Relaxed structures: P-1 HfZrO4(001) [baddeleyite (001)] on Pbca HfO2(001)

2 cells of HfZrO4(001) on 1 of HfO2(001), with [010] along [100]; the film is strained by −2.6% and −3.0% in the plane and +2.6% along its normal. The learned potential PET-MAD placed the film on the substrate, for up to three pairs of terminations. DFT then relaxed up to 6 Å on each side of the interface, with the rest of the substrate held and the rest of the film rigid, and the same atoms of each slab alone.

The interface (44 Hf, 120 O and 16 Zr atoms), relaxed in r2SCAN+rVV10:
180
Lattice="5.037 0 0 0 9.9676 0 0 0 53.76" pbc="T T F"
O 2.62 4.955 7.288
O 4.933 9.943 7.291
O 0.306 2.807 7.552
O 2.214 7.791 7.551
Hf 3.788 3.776 8.315
Hf 3.769 8.76 8.317
Hf 0.967 1.214 8.491
Hf 1.555 6.196 8.49
O 2.897 2.089 8.898
O 4.663 7.073 8.897
O 0.092 4.8 9.615
O 2.43 9.782 9.616
O 2.598 4.78 9.793
O 4.961 9.766 9.794
O 0.425 2.192 10.252
O 2.095 7.175 10.252
Hf 3.688 1.139 10.767
Hf 3.872 6.123 10.764
Hf 1.298 3.841 11.149
Hf 1.223 8.825 11.149
O 3.108 2.874 11.645
O 4.449 7.86 11.645
O 2.475 0.21 12.195
O 0.046 5.194 12.194
O 4.986 0.265 12.365
O 2.572 5.249 12.364
O 0.662 2.902 12.945
O 1.856 7.885 12.945
Hf 3.807 3.836 13.407
Hf 3.749 8.819 13.407
Hf 1.288 1.148 13.773
Hf 1.23 6.132 13.773
O 3.181 2.082 14.235
O 4.375 7.066 14.235
O 2.506 4.749 14.832
O 0.012 9.733 14.832
O 5.025 4.749 14.955
O 2.531 9.733 14.955
O 0.662 2.082 15.552
O 1.856 7.066 15.552
Hf 3.807 1.148 16.014
Hf 3.749 6.132 16.014
Hf 1.288 3.836 16.38
Hf 1.23 8.819 16.38
O 3.181 2.902 16.842
O 4.375 7.885 16.842
O 2.506 0.234 17.439
O 0.012 5.218 17.439
O 5.025 0.234 17.562
O 2.531 5.218 17.562
O 0.662 2.902 18.159
O 1.856 7.885 18.159
Hf 3.807 3.836 18.621
Hf 3.749 8.819 18.621
Hf 1.288 1.148 18.987
Hf 1.23 6.132 18.987
O 3.181 2.082 19.449
O 4.375 7.066 19.449
O 2.508 4.754 20.049
O 0.015 9.729 20.047
O 5.026 4.748 20.174
O 2.531 9.734 20.177
O 0.663 2.082 20.759
O 1.849 7.065 20.787
Hf 3.809 1.154 21.235
Hf 3.747 6.133 21.232
Hf 1.292 3.824 21.601
Hf 1.224 8.825 21.6
O 4.35 7.898 22.046
O 3.183 2.898 22.065
O 2.52 0.225 22.669
O 0.022 5.234 22.656
O 5.032 0.246 22.774
O 2.528 5.202 22.802
O 0.653 2.881 23.355
O 1.765 7.925 23.437
Hf 3.758 8.813 23.843
Hf 3.815 3.853 23.865
Hf 1.302 1.138 24.204
Hf 1.202 6.131 24.189
O 4.096 6.986 24.581
O 3.164 2.142 24.712
O 0.068 4.644 25.326
O 0.06 9.668 25.265
O 2.591 4.922 25.375
O 2.586 9.788 25.415
O 0.674 2.07 25.96
O 1.012 6.983 26.075
Hf 3.889 1.147 26.48
Hf 3.976 6.155 26.489
Zr 1.384 3.801 26.812
Zr 1.382 8.779 26.844
O 3.199 2.854 27.323
O 3.312 7.89 27.267
O 0.13 0.204 27.887
O 0.153 5.174 27.882
O 2.654 0.215 28.084
O 2.679 5.21 28.076
O 0.556 2.744 28.55
O 0.568 7.72 28.582
Hf 3.957 3.877 29.094
Hf 3.97 8.866 29.102
Zr 1.417 1.151 29.492
Zr 1.431 6.12 29.495
O 2.803 2.562 30.001
O 2.812 7.542 29.989
O 0.35 4.564 30.514
O 0.353 9.554 30.517
O 2.947 0.035 30.748
O 2.947 5.018 30.749
O 0.762 1.861 31.426
O 0.762 6.845 31.426
Zr 1.857 3.534 31.764
Zr 1.857 8.518 31.764
Hf 4.367 0.691 32.194
Hf 4.367 5.675 32.194
O 3.298 2.369 32.534
O 3.298 7.353 32.534
O 0.418 4.142 33.19
O 0.418 9.126 33.19
O 2.878 4.66 33.441
O 2.878 9.644 33.441
O 0.002 1.452 34.093
O 0.002 6.436 34.093
Hf 3.965 3.128 34.437
Hf 3.965 8.111 34.437
Zr 1.439 0.282 34.869
Zr 1.439 5.266 34.869
O 2.535 1.954 35.203
O 2.535 6.938 35.203
O 0.348 3.718 35.867
O 0.348 8.702 35.867
O 2.955 4.242 36.123
O 2.955 9.226 36.123
O 0.773 1.021 36.785
O 0.773 6.005 36.785
Zr 1.867 2.695 37.123
Zr 1.867 7.678 37.123
Hf 4.378 4.835 37.554
Hf 4.378 9.819 37.554
O 3.309 1.529 37.893
O 3.309 6.513 37.893
O 0.429 3.303 38.55
O 0.429 8.286 38.55
O 2.889 3.82 38.8
O 2.889 8.804 38.8
O 0.012 0.612 39.452
O 0.012 5.596 39.452
Hf 3.976 2.288 39.797
Hf 3.976 7.272 39.797
Zr 1.45 4.426 40.228
Zr 1.45 9.41 40.228
O 2.546 1.114 40.563
O 2.546 6.098 40.563
O 0.343 2.904 41.207
O 0.343 7.888 41.207
O 2.937 3.41 41.549
O 2.937 8.394 41.549
O 0.685 0.259 42.069
O 0.685 5.243 42.069
Zr 1.862 1.842 42.517
Zr 1.862 6.826 42.517
Hf 4.384 4.038 42.91
Hf 4.384 9.022 42.91
O 3.213 0.654 43.389
O 3.213 5.638 43.389
O 0.464 2.582 43.838
O 0.464 7.566 43.838
O 2.966 3.002 44.358
O 2.966 7.986 44.358
O 0.236 4.976 44.702
O 0.236 9.96 44.702
Hf 4.064 1.466 45.271
Hf 4.064 6.45 45.271
Zr 1.508 3.797 45.568
Zr 1.508 8.78 45.568
O 2.718 0.325 46.208
O 2.718 5.309 46.208
O 0.218 2.574 46.469
O 0.218 7.558 46.469

The strained slab of P-1 HfZrO4(001) [baddeleyite (001)] alone (16 Hf, 64 O and 16 Zr atoms), relaxed in r2SCAN+rVV10:
96
Lattice="5.037 0 0 0 9.9676 0 0 0 34.56" pbc="T T F"
O 3.1 0.392 6.807
O 3.1 5.376 6.807
O 0.6 2.622 7.086
O 0.601 7.605 7.086
Zr 1.804 4.158 7.702
Zr 1.804 9.142 7.702
Hf 4.277 1.499 8.008
Hf 4.277 6.482 8.008
O 3.066 2.973 8.571
O 3.066 7.957 8.571
O 0.337 4.94 8.918
O 0.337 9.924 8.918
O 2.837 0.38 9.434
O 2.837 5.364 9.434
O 0.077 2.299 9.905
O 0.077 7.283 9.905
Hf 3.959 3.914 10.364
Hf 3.959 8.897 10.364
Zr 1.447 1.126 10.763
Zr 1.447 6.109 10.763
O 2.615 2.715 11.201
O 2.615 7.699 11.201
O 0.371 4.538 11.727
O 0.371 9.521 11.727
O 2.966 0.066 12.067
O 2.966 5.05 12.067
O 0.762 1.853 12.712
O 0.762 6.837 12.712
Zr 1.857 3.527 13.049
Zr 1.857 8.51 13.049
Hf 4.367 0.683 13.48
Hf 4.367 5.667 13.48
O 3.298 2.361 13.819
O 3.298 7.345 13.819
O 0.418 4.135 14.476
O 0.418 9.118 14.476
O 2.878 4.652 14.727
O 2.878 9.636 14.727
O 0.002 1.444 15.379
O 0.002 6.428 15.379
Hf 3.965 3.12 15.723
Hf 3.965 8.104 15.723
Zr 1.439 0.274 16.155
Zr 1.439 5.258 16.155
O 2.535 1.946 16.489
O 2.535 6.93 16.489
O 0.348 3.71 17.153
O 0.348 8.694 17.153
O 2.955 4.234 17.409
O 2.955 9.218 17.409
O 0.773 1.013 18.071
O 0.773 5.997 18.071
Zr 1.867 2.687 18.409
Zr 1.867 7.671 18.409
Hf 4.378 4.827 18.84
Hf 4.378 9.811 18.84
O 3.309 1.522 19.179
O 3.309 6.505 19.179
O 0.429 3.295 19.835
O 0.429 8.278 19.835
O 2.889 3.812 20.086
O 2.889 8.796 20.086
O 0.012 0.604 20.738
O 0.012 5.588 20.738
Hf 3.976 2.28 21.082
Hf 3.976 7.264 21.082
Zr 1.45 4.418 21.514
Zr 1.45 9.402 21.514
O 2.546 1.107 21.849
O 2.546 6.09 21.849
O 0.343 2.896 22.493
O 0.343 7.88 22.493
O 2.937 3.402 22.835
O 2.937 8.386 22.835
O 0.685 0.251 23.355
O 0.685 5.235 23.355
Zr 1.862 1.834 23.803
Zr 1.862 6.818 23.803
Hf 4.384 4.03 24.195
Hf 4.384 9.014 24.195
O 3.213 0.646 24.675
O 3.213 5.63 24.675
O 0.464 2.574 25.124
O 0.464 7.558 25.124
O 2.966 2.994 25.644
O 2.966 7.978 25.644
O 0.236 4.968 25.988
O 0.236 9.952 25.988
Hf 4.064 1.458 26.557
Hf 4.064 6.442 26.557
Zr 1.508 3.789 26.854
Zr 1.508 8.773 26.854
O 2.718 0.317 27.494
O 2.718 5.301 27.494
O 0.218 2.566 27.756
O 0.218 7.55 27.756

The interface (44 Hf, 120 O and 16 Zr atoms), relaxed in r2SCAN+rVV10:
180
Lattice="5.037 0 0 0 9.9676 0 0 0 53.76" pbc="T T F"
O 2.62 4.955 7.256
O 4.933 9.943 7.258
O 0.306 2.807 7.52
O 2.214 7.791 7.519
Hf 3.788 3.776 8.283
Hf 3.769 8.76 8.285
Hf 0.967 1.214 8.458
Hf 1.555 6.196 8.458
O 2.897 2.089 8.866
O 4.663 7.073 8.865
O 0.092 4.8 9.582
O 2.43 9.782 9.584
O 2.598 4.78 9.761
O 4.961 9.766 9.762
O 0.425 2.192 10.22
O 2.095 7.175 10.219
Hf 3.688 1.139 10.735
Hf 3.872 6.123 10.732
Hf 1.298 3.841 11.117
Hf 1.223 8.825 11.117
O 3.108 2.874 11.613
O 4.449 7.86 11.613
O 2.475 0.21 12.163
O 0.046 5.194 12.162
O 4.986 0.265 12.333
O 2.572 5.249 12.332
O 0.662 2.902 12.913
O 1.856 7.885 12.913
Hf 3.807 3.836 13.375
Hf 3.749 8.819 13.375
Hf 1.288 1.148 13.741
Hf 1.23 6.132 13.741
O 3.181 2.082 14.203
O 4.375 7.066 14.203
O 2.506 4.749 14.8
O 0.012 9.733 14.8
O 5.025 4.749 14.922
O 2.531 9.733 14.922
O 0.662 2.082 15.52
O 1.856 7.066 15.52
Hf 3.807 1.148 15.982
Hf 3.749 6.132 15.982
Hf 1.288 3.836 16.348
Hf 1.23 8.819 16.348
O 3.181 2.902 16.81
O 4.375 7.885 16.81
O 2.506 0.234 17.407
O 0.012 5.218 17.407
O 5.025 0.234 17.529
O 2.531 5.218 17.529
O 0.662 2.902 18.127
O 1.856 7.885 18.127
Hf 3.807 3.836 18.589
Hf 3.749 8.819 18.589
Hf 1.288 1.148 18.955
Hf 1.23 6.132 18.955
O 3.181 2.082 19.417
O 4.375 7.066 19.417
O 2.521 4.755 20.022
O 5.032 9.732 20.008
O 5.036 4.738 20.143
O 2.517 9.732 20.149
O 0.666 2.086 20.724
O 1.832 7.048 20.76
Hf 3.799 1.15 21.204
Hf 3.775 6.111 21.208
Hf 1.18 8.818 21.545
Hf 1.31 3.833 21.568
O 3.197 2.886 22.031
O 4.254 7.892 22.044
O 0.106 5.288 22.647
O 2.487 0.214 22.652
O 4.999 0.256 22.726
O 2.616 5.152 22.78
O 0.654 2.866 23.298
O 1.577 7.967 23.358
Hf 3.878 3.789 23.841
Hf 3.653 8.801 23.794
Hf 1.244 1.125 24.178
Hf 1.433 6.137 24.208
O 3.1 2.11 24.668
O 3.396 7.005 24.69
O 0.11 4.715 25.246
O 5.006 9.652 25.212
O 2.622 4.761 25.43
O 2.499 9.767 25.416
O 0.481 2.152 25.865
O 0.638 7.129 25.88
Hf 3.868 1.056 26.432
Hf 3.961 6.06 26.457
Zr 1.35 3.78 26.808
Zr 1.329 8.769 26.84
O 2.741 2.387 27.372
O 2.797 7.396 27.376
O 0.258 0.339 27.848
O 0.322 5.318 27.861
O 2.886 4.911 28.096
O 2.841 9.896 28.099
O 0.533 2.964 28.617
O 0.541 7.945 28.636
Zr 1.792 1.434 29.103
Zr 1.818 6.408 29.097
Hf 4.293 4.238 29.521
Hf 4.278 9.222 29.519
O 3.117 2.653 29.972
O 3.115 7.64 29.983
O 0.336 0.795 30.51
O 0.346 5.781 30.511
O 2.813 0.293 30.776
O 2.819 5.274 30.775
O 4.984 3.481 31.435
O 4.984 8.465 31.435
Hf 3.91 1.806 31.78
Hf 3.91 6.789 31.78
Zr 1.384 4.651 32.211
Zr 1.384 9.635 32.211
O 2.48 2.979 32.546
O 2.48 7.963 32.546
O 0.293 1.215 33.21
O 0.293 6.199 33.21
O 2.9 0.691 33.465
O 2.9 5.675 33.465
O 0.718 3.912 34.128
O 0.718 8.896 34.128
Zr 1.813 2.239 34.465
Zr 1.813 7.222 34.465
Hf 4.323 0.098 34.896
Hf 4.323 5.082 34.896
O 3.254 3.404 35.235
O 3.254 8.388 35.235
O 0.374 1.631 35.892
O 0.374 6.614 35.892
O 2.834 1.113 36.143
O 2.834 6.097 36.143
O 4.995 4.321 36.795
O 4.995 9.305 36.795
Hf 3.921 2.645 37.139
Hf 3.921 7.629 37.139
Zr 1.395 0.507 37.57
Zr 1.395 5.491 37.57
O 2.491 3.819 37.905
O 2.491 8.803 37.905
O 0.304 2.055 38.569
O 0.304 7.039 38.569
O 2.911 1.531 38.825
O 2.911 6.515 38.825
O 0.729 4.752 39.487
O 0.729 9.736 39.487
Zr 1.823 3.078 39.825
Zr 1.823 8.062 39.825
Hf 4.334 0.938 40.255
Hf 4.334 5.922 40.255
O 3.265 4.244 40.594
O 3.265 9.227 40.594
O 0.406 2.437 41.228
O 0.406 7.421 41.228
O 2.885 1.944 41.573
O 2.885 6.928 41.573
O 0.074 0.089 42.077
O 0.074 5.073 42.077
Hf 3.95 3.494 42.533
Hf 3.95 8.477 42.533
Zr 1.423 1.282 42.928
Zr 1.423 6.266 42.928
O 2.617 4.681 43.418
O 2.617 9.665 43.418
O 0.287 2.739 43.854
O 0.287 7.723 43.854
O 2.849 2.349 44.389
O 2.849 7.333 44.389
O 0.519 0.34 44.721
O 0.519 5.324 44.721
Zr 1.75 3.881 45.344
Zr 1.75 8.865 45.344
Hf 4.3 1.544 45.559
Hf 4.3 6.528 45.559
O 3.082 0.087 46.254
O 3.082 5.071 46.254
O 0.512 2.764 46.498
O 0.512 7.747 46.498

The strained slab of P-1 HfZrO4(001) [baddeleyite (001)] alone (16 Hf, 64 O and 16 Zr atoms), relaxed in r2SCAN+rVV10:
96
Lattice="5.037 0 0 0 9.9676 0 0 0 34.56" pbc="T T F"
O 2.693 4.974 6.799
O 2.693 9.958 6.799
O 0.112 2.685 7.066
O 0.112 7.668 7.067
Hf 3.944 1.198 7.739
Hf 3.944 6.181 7.739
Zr 1.468 3.854 7.956
Zr 1.468 8.837 7.956
O 2.695 2.404 8.573
O 2.695 7.387 8.573
O 0.381 0.419 8.901
O 0.381 5.403 8.901
O 2.944 0.011 9.434
O 2.944 4.995 9.434
O 0.615 3.069 9.897
O 0.615 8.053 9.897
Zr 1.786 1.456 10.364
Zr 1.786 6.44 10.364
Hf 4.295 4.229 10.774
Hf 4.295 9.213 10.774
O 3.141 2.649 11.213
O 3.141 7.632 11.213
O 0.322 0.807 11.728
O 0.322 5.79 11.728
O 2.801 0.306 12.068
O 2.801 5.29 12.068
O 4.981 3.483 12.701
O 4.981 8.467 12.701
Hf 3.908 1.807 13.045
Hf 3.908 6.791 13.045
Zr 1.382 4.653 13.477
Zr 1.382 9.637 13.477
O 2.478 2.981 13.811
O 2.478 7.965 13.811
O 0.291 1.217 14.475
O 0.291 6.201 14.475
O 2.898 0.693 14.731
O 2.898 5.677 14.731
O 0.716 3.914 15.393
O 0.716 8.898 15.393
Zr 1.81 2.24 15.731
Zr 1.81 7.224 15.731
Hf 4.321 0.1 16.162
Hf 4.321 5.084 16.162
O 3.252 3.406 16.501
O 3.252 8.389 16.501
O 0.372 1.632 17.157
O 0.372 6.616 17.157
O 2.832 1.115 17.408
O 2.832 6.099 17.408
O 4.992 4.323 18.06
O 4.992 9.307 18.06
Hf 3.918 2.647 18.404
Hf 3.918 7.631 18.404
Zr 1.393 0.509 18.836
Zr 1.393 5.493 18.836
O 2.489 3.821 19.171
O 2.489 8.804 19.171
O 0.302 2.057 19.835
O 0.302 7.041 19.835
O 2.909 1.533 20.09
O 2.909 6.517 20.09
O 0.727 4.753 20.753
O 0.727 9.737 20.753
Zr 1.821 3.08 21.09
Zr 1.821 8.064 21.09
Hf 4.332 0.94 21.521
Hf 4.332 5.923 21.521
O 3.263 4.245 21.86
O 3.263 9.229 21.86
O 0.403 2.439 22.493
O 0.403 7.423 22.493
O 2.883 1.946 22.838
O 2.883 6.93 22.838
O 0.072 0.091 23.343
O 0.072 5.074 23.343
Hf 3.948 3.495 23.799
Hf 3.948 8.479 23.799
Zr 1.42 1.284 24.193
Zr 1.42 6.267 24.193
O 2.615 4.683 24.683
O 2.615 9.667 24.683
O 0.285 2.741 25.119
O 0.285 7.725 25.119
O 2.847 2.351 25.655
O 2.847 7.335 25.655
O 0.517 0.342 25.986
O 0.517 5.325 25.986
Zr 1.748 3.883 26.609
Zr 1.748 8.867 26.609
Hf 4.297 1.546 26.824
Hf 4.297 6.53 26.824
O 3.08 0.089 27.52
O 3.08 5.072 27.52
O 0.51 2.765 27.763
O 0.51 7.749 27.763
